Relaxed surfaces of MnSi (Pnma)

Miller indices refer to the conventional cell with roughly a = 5.4 Å, b = 3.2 Å, c = 6.0 Å. A slab's termination, or an adsorbate's site, needn't be the most stable one. Unless it was free, the lattice is the bulk crystal's, which may come from another functional.

A (011) slab (32 Mn and 32 Si atoms), relaxed in r2SCAN:
64
Lattice="5.5936 0 0 -0.0474 13.9621 0 0 0 24.0402" pbc="T T F"
Si 0.939 6.036 7.243
Si 0.915 13.018 7.243
Si 1.812 2.531 7.285
Si 1.788 9.512 7.285
Mn 5.561 1.148 7.832
Mn 2.765 4.664 7.815
Mn 5.537 8.129 7.832
Mn 2.741 11.645 7.815
Mn 2.68 0.454 8.141
Mn 0.02 3.953 8.078
Mn 2.656 7.435 8.141
Mn -0.004 10.934 8.078
Si 3.772 2.547 8.727
Si 4.544 6.037 8.693
Si 3.748 9.529 8.727
Si 4.52 13.018 8.693
Si 0.929 0.288 9.924
Si 1.742 3.756 9.852
Si 0.905 7.269 9.924
Si 1.719 10.737 9.852
Mn 5.48 2.392 10.543
Mn 2.776 5.869 10.493
Mn 5.456 9.373 10.543
Mn 2.752 12.85 10.493
Mn 2.704 1.715 10.824
Mn 5.534 5.189 10.791
Mn 2.68 8.696 10.824
Mn 5.51 12.17 10.791
Si 4.533 0.292 11.466
Si 3.71 3.811 11.524
Si 4.509 7.273 11.466
Si 3.687 10.792 11.524
Si 1.717 5.04 12.516
Si 1.694 12.021 12.516
Si 0.919 1.579 12.575
Si 0.895 8.56 12.575
Mn 2.748 0.156 13.216
Mn 5.487 3.663 13.249
Mn 2.724 7.137 13.216
Mn 5.464 10.644 13.249
Mn 2.651 2.983 13.547
Mn 5.542 6.459 13.497
Mn 2.628 9.964 13.547
Mn 5.518 13.44 13.497
Si 4.523 1.583 14.116
Si 4.499 8.564 14.116
Si 3.685 5.096 14.189
Si 3.661 12.077 14.189
Si 0.883 2.815 15.347
Si 1.655 6.304 15.313
Si 0.86 9.796 15.347
Si 1.632 13.285 15.313
Mn 2.772 1.416 15.899
Mn 2.748 8.398 15.899
Mn 5.408 4.899 15.962
Mn 5.384 11.88 15.962
Mn 5.484 0.722 16.208
Mn 2.663 4.187 16.225
Mn 5.46 7.704 16.208
Mn 2.639 11.168 16.225
Si 4.489 2.815 16.797
Si 3.616 6.32 16.755
Si 4.465 9.796 16.797
Si 3.592 13.301 16.755
